Relaxed structures from a DFT study of the Σ9 (114)[1-10] symmetric tilt grain boundary in fcc Ir

They can include metastable forms and reference structures, such as a clean host or a free molecule. Learned potentials proposed many of the starting structures, and made any amorphous part.

One form of the boundary (Ir50), relaxed in r2SCAN:
{"group": "Pnnm", "cell": {"a": 11.535, "b": 23.025, "c": 2.719}, "sites": [["Ir", "2d", 0, 0.5, 0.5], ["Ir", "4g", 0.0181, 0.1759, 0.5], ["Ir", "4g", 0.0556, 0.4008, 0], ["Ir", "4g", 0.0591, 0.9173, 0], ["Ir", "4g", 0.0883, 0.3006, 0.5], ["Ir", "4g", 0.1093, 0.7502, 0], ["Ir", "4g", 0.1098, 0.016, 0.5], ["Ir", "4g", 0.117, 0.65, 0.5], ["Ir", "4g", 0.1682, 0.553, 0], ["Ir", "4g", 0.1683, 0.1106, 0], ["Ir", "4g", 0.2026, 0.222, 0], ["Ir", "4g", 0.2232, 0.8498, 0.5], ["Ir", "4g", 0.2239, 0.4545, 0.5]]}

One form of the boundary (Ir54), relaxed in r2SCAN:
{"group": "Pnnm", "cell": {"a": 11.535, "b": 24.868, "c": 2.719}, "sites": [["Ir", "2a", 0, 0, 0], ["Ir", "4g", 0.0004, 0.752, 0.5], ["Ir", "4g", 0.005, 0.6591, 0], ["Ir", "4g", 0.0506, 0.093, 0.5], ["Ir", "4g", 0.0539, 0.5697, 0.5], ["Ir", "4g", 0.1121, 0.8433, 0], ["Ir", "4g", 0.1149, 0.4804, 0], ["Ir", "4g", 0.1278, 0.1795, 0], ["Ir", "4g", 0.1652, 0.9411, 0.5], ["Ir", "4g", 0.1686, 0.3888, 0.5], ["Ir", "4g", 0.1878, 0.7232, 0], ["Ir", "4g", 0.1993, 0.2958, 0], ["Ir", "4g", 0.2179, 0.033, 0], ["Ir", "4g", 0.2207, 0.6201, 0]]}

One form of the boundary (Ir50), relaxed in r2SCAN:
{"group": "Pmn2_1", "cell": {"a": 2.719, "b": 11.535, "c": 23.283}, "sites": [["Ir", "2a", 0, 0.0196, 0.8185], ["Ir", "2a", 0, 0.0623, 0.9304], ["Ir", "2a", 0, 0.1001, 0.495], ["Ir", "2a", 0, 0.1695, 0.1245], ["Ir", "2a", 0, 0.18, 0.3069], ["Ir", "2a", 0, 0.2159, 0.6509], ["Ir", "2a", 0, 0.2836, 0.9646], ["Ir", "2a", 0, 0.3265, 0.4551], ["Ir", "2a", 0, 0.3963, 0.8094], ["Ir", "2a", 0, 0.397, 0.156], ["Ir", "2a", 0, 0.42, 0.2654], ["Ir", "2a", 0, 0.4347, 0.6067], ["Ir", "2a", 0, 0.5065, 0.0085], ["Ir", "2a", 0, 0.5502, 0.4089], ["Ir", "2a", 0, 0.6181, 0.2074], ["Ir", "2a", 0, 0.627, 0.8582], ["Ir", "2a", 0, 0.6623, 0.5625], ["Ir", "2a", 0, 0.732, 0.0518], ["Ir", "2a", 0, 0.7631, 0.7155], ["Ir", "2a", 0, 0.7836, 0.3617], ["Ir", "2a", 0, 0.8403, 0.902], ["Ir", "2a", 0, 0.8418, 0.2474], ["Ir", "2a", 0, 0.8814, 0.5265], ["Ir", "2a", 0, 0.9512, 0.0915], ["Ir", "2a", 0, 0.9917, 0.6904]]}

The boundary's supercell (Ir200), relaxed in r2SCAN:
200
Lattice="10.8752 0 0 5.4376 11.5349 0 0 0 23.2829" pbc="T T T"
Ir 3.399 5.849 0.196
Ir 6.117 5.849 0.196
Ir 8.836 5.849 0.196
Ir 11.555 5.849 0.196
Ir 2.039 1.373 0.612
Ir 4.758 1.373 0.612
Ir 7.477 1.373 0.612
Ir 10.196 1.373 0.612
Ir 6.117 8.448 1.204
Ir 8.836 8.448 1.204
Ir 11.555 8.448 1.204
Ir 14.274 8.448 1.204
Ir 2.039 3.903 1.452
Ir 4.758 3.904 1.452
Ir 7.477 3.903 1.452
Ir 10.196 3.904 1.452
Ir 6.118 10.977 2.128
Ir 8.836 10.977 2.127
Ir 11.555 10.977 2.127
Ir 14.274 10.977 2.128
Ir 4.758 6.525 2.485
Ir 7.477 6.525 2.484
Ir 10.196 6.525 2.485
Ir 12.914 6.525 2.484
Ir 3.399 1.957 2.895
Ir 6.117 1.957 2.895
Ir 8.836 1.957 2.895
Ir 11.555 1.957 2.895
Ir 4.758 9.048 3.51
Ir 7.477 9.049 3.51
Ir 10.196 9.049 3.51
Ir 12.914 9.048 3.51
Ir 3.399 4.584 3.628
Ir 6.118 4.584 3.628
Ir 8.836 4.584 3.628
Ir 11.555 4.584 3.628
Ir 2.039 0.101 4.432
Ir 4.758 0.1 4.432
Ir 7.477 0.101 4.431
Ir 10.196 0.1 4.432
Ir 3.399 7.137 4.831
Ir 6.117 7.136 4.83
Ir 8.836 7.136 4.831
Ir 11.555 7.137 4.831
Ir 2.039 2.739 5.01
Ir 4.758 2.739 5.01
Ir 7.477 2.739 5.01
Ir 10.196 2.739 5.01
Ir 6.117 9.715 5.758
Ir 8.837 9.715 5.758
Ir 11.555 9.716 5.758
Ir 14.274 9.716 5.758
Ir 3.398 4.844 6.178
Ir 6.117 4.844 6.179
Ir 8.836 4.844 6.178
Ir 11.555 4.844 6.178
Ir 3.399 2.083 7.141
Ir 6.117 2.085 7.141
Ir 8.836 2.085 7.141
Ir 11.555 2.083 7.141
Ir 4.758 6.958 7.203
Ir 7.476 6.96 7.202
Ir 10.195 6.959 7.203
Ir 12.914 6.959 7.203
Ir 7.477 11.316 7.414
Ir 10.196 11.317 7.414
Ir 12.914 11.317 7.415
Ir 15.633 11.317 7.415
Ir 2.039 4.301 8.338
Ir 4.758 4.301 8.338
Ir 7.477 4.301 8.339
Ir 10.195 4.301 8.339
Ir 6.117 9.033 8.42
Ir 8.836 9.034 8.418
Ir 11.555 9.034 8.418
Ir 14.274 9.034 8.419
Ir 2.039 1.837 9.355
Ir 4.758 1.837 9.355
Ir 7.477 1.837 9.355
Ir 10.196 1.837 9.354
Ir 3.398 6.343 9.521
Ir 6.117 6.344 9.521
Ir 8.836 6.344 9.521
Ir 11.555 6.344 9.521
Ir 7.477 10.81 10.014
Ir 10.196 10.809 10.014
Ir 12.914 10.81 10.014
Ir 15.633 10.81 10.015
Ir 3.398 3.761 10.595
Ir 6.117 3.761 10.595
Ir 8.836 3.761 10.595
Ir 11.555 3.761 10.595
Ir 4.758 8.262 10.817
Ir 7.477 8.262 10.817
Ir 10.196 8.262 10.817
Ir 12.914 8.262 10.817
Ir 0.68 1.153 11.523
Ir 3.398 1.153 11.522
Ir 6.117 1.153 11.522
Ir 8.836 1.154 11.523
Ir 4.758 5.686 11.837
Ir 7.477 5.686 11.837
Ir 10.195 5.686 11.837
Ir 12.914 5.686 11.837
Ir 6.117 10.162 12.254
Ir 8.836 10.162 12.254
Ir 11.555 10.162 12.254
Ir 14.274 10.162 12.254
Ir 2.039 3.087 12.845
Ir 4.758 3.087 12.845
Ir 7.476 3.087 12.845
Ir 10.195 3.087 12.846
Ir 6.117 7.631 13.093
Ir 8.836 7.632 13.093
Ir 11.555 7.631 13.094
Ir 14.274 7.632 13.093
Ir 2.039 0.558 13.769
Ir 4.758 0.558 13.769
Ir 7.477 0.558 13.769
Ir 10.195 0.558 13.769
Ir 3.398 5.01 14.126
Ir 6.117 5.01 14.126
Ir 8.836 5.01 14.126
Ir 11.555 5.01 14.126
Ir 4.758 9.578 14.536
Ir 7.476 9.578 14.536
Ir 10.196 9.578 14.536
Ir 12.914 9.578 14.537
Ir 3.398 2.486 15.152
Ir 6.117 2.486 15.152
Ir 8.836 2.486 15.152
Ir 11.555 2.487 15.152
Ir 4.758 6.951 15.269
Ir 7.477 6.951 15.269
Ir 10.195 6.951 15.269
Ir 12.914 6.951 15.269
Ir 6.117 11.435 16.073
Ir 8.836 11.434 16.072
Ir 11.555 11.434 16.073
Ir 14.274 11.434 16.073
Ir 4.758 4.398 16.472
Ir 7.477 4.399 16.472
Ir 10.195 4.399 16.472
Ir 12.914 4.398 16.472
Ir 6.117 8.796 16.652
Ir 8.836 8.796 16.652
Ir 11.555 8.796 16.652
Ir 14.274 8.796 16.652
Ir 2.039 1.819 17.4
Ir 4.757 1.819 17.399
Ir 7.476 1.82 17.399
Ir 10.195 1.82 17.4
Ir 4.758 6.691 17.82
Ir 7.477 6.691 17.82
Ir 10.196 6.691 17.82
Ir 12.914 6.691 17.82
Ir 3.398 4.576 18.845
Ir 6.118 4.576 18.845
Ir 8.836 4.575 18.844
Ir 11.555 4.577 18.845
Ir 7.477 9.45 18.783
Ir 10.196 9.45 18.783
Ir 4.758 9.452 18.782
Ir 12.914 9.452 18.783
Ir 0.68 0.218 19.056
Ir 3.398 0.218 19.056
Ir 6.117 0.218 19.056
Ir 8.836 0.219 19.055
Ir 6.117 7.234 19.98
Ir 8.836 7.234 19.98
Ir 11.555 7.234 19.98
Ir 14.274 7.234 19.98
Ir 2.039 2.501 20.06
Ir 4.758 2.501 20.06
Ir 7.477 2.501 20.059
Ir 10.196 2.502 20.062
Ir 6.117 9.698 20.996
Ir 8.836 9.698 20.996
Ir 11.555 9.698 20.996
Ir 14.274 9.698 20.996
Ir 4.758 5.191 21.162
Ir 7.477 5.191 21.162
Ir 10.196 5.191 21.162
Ir 12.915 5.192 21.162
Ir 0.68 0.725 21.656
Ir 3.399 0.725 21.656
Ir 6.117 0.726 21.656
Ir 8.836 0.725 21.656
Ir 4.758 7.774 22.236
Ir 7.477 7.774 22.237
Ir 10.196 7.774 22.237
Ir 12.915 7.774 22.236
Ir 3.399 3.273 22.458
Ir 6.117 3.273 22.458
Ir 8.836 3.273 22.458
Ir 11.555 3.273 22.459
Ir 7.477 10.381 23.164
Ir 10.196 10.382 23.164
Ir 12.915 10.382 23.164
Ir 15.633 10.382 23.164

The cleaved cell (Ir50), relaxed in r2SCAN:
50
Lattice="2.7188 0 0 0 11.5349 0 0 0 36.2829" pbc="T T F"
Ir 0.68 1.847 6.778
Ir 2.04 11.042 7.297
Ir 2.04 4.012 7.889
Ir 0.68 8.859 8.281
Ir 2.04 1.545 8.938
Ir 0.68 6.063 9.061
Ir 2.04 10.554 9.796
Ir 0.68 3.508 10.139
Ir 2.04 7.958 10.45
Ir 0.68 0.902 11.151
Ir 2.04 5.461 11.377
Ir 0.68 9.917 12.006
Ir 2.04 2.854 12.388
Ir 0.68 7.391 12.749
Ir 2.04 0.289 13.448
Ir 0.68 4.801 13.616
Ir 2.04 9.329 14.289
Ir 0.68 2.23 14.681
Ir 2.04 6.697 14.922
Ir 0.68 11.21 15.849
Ir 2.04 4.224 15.851
Ir 0.68 8.422 16.429
Ir 2.04 1.862 16.993
Ir 2.04 6.303 17.492
Ir 2.04 9.906 18.123
Ir 0.68 4.138 18.16
Ir 0.68 0.536 18.791
Ir 0.68 7.629 19.29
Ir 2.04 2.655 19.854
Ir 2.04 5.443 20.434
Ir 0.68 9.991 20.432
Ir 0.68 0.93 21.361
Ir 2.04 7.998 21.602
Ir 0.68 3.561 21.994
Ir 2.04 10.569 22.667
Ir 0.68 6.057 22.835
Ir 2.04 1.624 23.534
Ir 0.68 8.622 23.895
Ir 2.04 4.15 24.277
Ir 0.68 11.228 24.906
Ir 2.04 6.669 25.132
Ir 0.68 2.191 25.833
Ir 2.04 9.275 26.144
Ir 0.68 4.787 26.487
Ir 2.04 0.296 27.222
Ir 0.68 7.312 27.345
Ir 2.04 3.091 28.002
Ir 0.68 9.78 28.394
Ir 0.68 5.275 28.986
Ir 2.04 7.615 29.505

The cleaved cell (Ir50), relaxed in r2SCAN:
50
Lattice="2.7188 0 0 0 11.5349 0 0 0 36.2829" pbc="T T F"
Ir 0.68 5.028 6.846
Ir 0.68 2.167 7.698
Ir 2.04 6.938 8.022
Ir 2.04 11.403 8.198
Ir 2.04 4.322 8.903
Ir 0.68 9.065 9.08
Ir 2.04 1.844 9.901
Ir 0.68 6.329 10.252
Ir 2.04 10.802 10.681
Ir 0.68 3.752 11.178
Ir 2.04 8.275 11.491
Ir 0.68 1.187 12.119
Ir 2.04 5.672 12.484
Ir 0.68 10.19 12.903
Ir 2.04 3.103 13.471
Ir 0.68 7.64 13.741
Ir 2.04 0.576 14.39
Ir 0.68 5.019 14.769
Ir 2.04 9.59 15.191
Ir 0.68 2.496 15.776
Ir 2.04 6.958 15.912
Ir 0.68 11.448 16.715
Ir 2.04 4.412 17.107
Ir 0.68 8.801 17.301
Ir 2.04 1.849 18.039
Ir 2.04 6.683 18.457
Ir 2.04 9.496 19.42
Ir 0.68 4.556 19.482
Ir 0.68 0.249 19.688
Ir 0.68 7.22 20.605
Ir 2.04 2.507 20.742
Ir 0.68 9.677 21.63
Ir 2.04 5.172 21.8
Ir 0.68 0.719 22.312
Ir 2.04 7.74 22.859
Ir 0.68 3.278 23.167
Ir 2.04 10.368 23.781
Ir 0.68 5.821 24.13
Ir 2.04 1.37 24.577
Ir 0.68 8.419 25.093
Ir 2.04 3.91 25.458
Ir 0.68 10.964 26.019
Ir 2.04 6.437 26.403
Ir 0.68 1.959 26.822
Ir 2.04 9.016 27.318
Ir 0.68 4.569 27.806
Ir 2.04 0.115 28.343
Ir 0.68 7.12 28.567
Ir 2.04 2.663 28.944
Ir 0.68 9.713 29.436

The cleaved cell (Ir50), relaxed in r2SCAN under constraints:
50
Lattice="2.7188 0 0 0 11.5349 0 0 0 36.2829" pbc="T T F"
Ir 0.68 5.013 6.85
Ir 0.68 2.162 7.701
Ir 2.039 6.929 8.02
Ir 2.039 11.399 8.195
Ir 2.039 4.314 8.909
Ir 0.68 9.059 9.075
Ir 2.039 1.835 9.905
Ir 0.68 6.32 10.25
Ir 2.039 10.797 10.677
Ir 0.68 3.742 11.183
Ir 2.039 8.27 11.483
Ir 0.68 1.18 12.126
Ir 2.039 5.663 12.482
Ir 0.68 10.185 12.895
Ir 2.039 3.092 13.482
Ir 0.68 7.639 13.731
Ir 2.039 0.563 14.407
Ir 0.68 5.014 14.759
Ir 2.039 9.58 15.174
Ir 0.68 2.49 15.789
Ir 2.039 6.955 15.907
Ir 0.68 11.44 16.709
Ir 2.039 4.405 17.105
Ir 0.68 8.802 17.292
Ir 2.039 1.825 18.036
Ir 2.039 6.691 18.456
Ir 2.039 9.458 19.421
Ir 0.68 4.571 19.479
Ir 0.68 0.226 19.692
Ir 0.68 7.232 20.615
Ir 2.039 2.496 20.697
Ir 0.68 9.693 21.634
Ir 2.039 5.188 21.796
Ir 0.68 0.719 22.296
Ir 2.039 7.768 22.872
Ir 0.68 3.271 23.094
Ir 2.039 10.38 23.801
Ir 0.68 5.842 24.116
Ir 2.039 1.368 24.533
Ir 0.68 8.431 25.099
Ir 2.039 3.914 25.414
Ir 0.68 10.975 26.024
Ir 2.039 6.443 26.392
Ir 0.68 1.975 26.786
Ir 2.039 9.023 27.323
Ir 0.68 4.572 27.771
Ir 2.039 0.133 28.334
Ir 0.68 7.123 28.558
Ir 2.039 2.671 28.914
Ir 0.68 9.735 29.433

The cleaved cell (Ir50), relaxed in r2SCAN under constraints:
50
Lattice="2.7188 0 0 0 11.5349 0 0 0 36.2829" pbc="T T F"
Ir 0.68 2.115 6.68
Ir 2.039 11.319 7.167
Ir 2.039 4.265 7.841
Ir 0.68 9.119 8.164
Ir 2.039 1.81 8.84
Ir 0.68 6.283 9.038
Ir 2.039 10.822 9.654
Ir 0.68 3.75 10.096
Ir 2.039 8.207 10.337
Ir 0.68 1.166 11.051
Ir 2.039 5.676 11.37
Ir 0.68 10.168 11.834
Ir 2.039 3.092 12.382
Ir 0.68 7.639 12.63
Ir 2.039 0.563 13.307
Ir 0.68 5.014 13.659
Ir 2.039 9.58 14.074
Ir 0.68 2.49 14.689
Ir 2.039 6.955 14.807
Ir 0.68 11.44 15.609
Ir 2.039 4.405 16.005
Ir 0.68 8.802 16.192
Ir 2.039 1.825 16.936
Ir 2.039 6.691 17.356
Ir 2.039 9.458 18.321
Ir 0.68 4.571 18.379
Ir 0.68 0.226 18.592
Ir 0.68 7.232 19.514
Ir 2.039 2.496 19.597
Ir 0.68 9.693 20.534
Ir 2.039 5.188 20.696
Ir 0.68 0.719 21.196
Ir 2.039 7.768 21.772
Ir 0.68 3.271 21.994
Ir 2.039 10.38 22.701
Ir 0.68 5.842 23.016
Ir 2.039 1.368 23.433
Ir 0.68 8.439 24.004
Ir 2.039 3.89 24.314
Ir 0.68 11.004 24.945
Ir 2.039 6.464 25.251
Ir 0.68 1.954 25.809
Ir 2.039 9.064 26.237
Ir 0.68 4.55 26.524
Ir 2.039 0.073 27.256
Ir 0.68 7.095 27.45
Ir 2.039 2.834 28.001
Ir 0.68 9.557 28.483
Ir 0.68 5.011 29.034
Ir 2.039 7.359 29.603
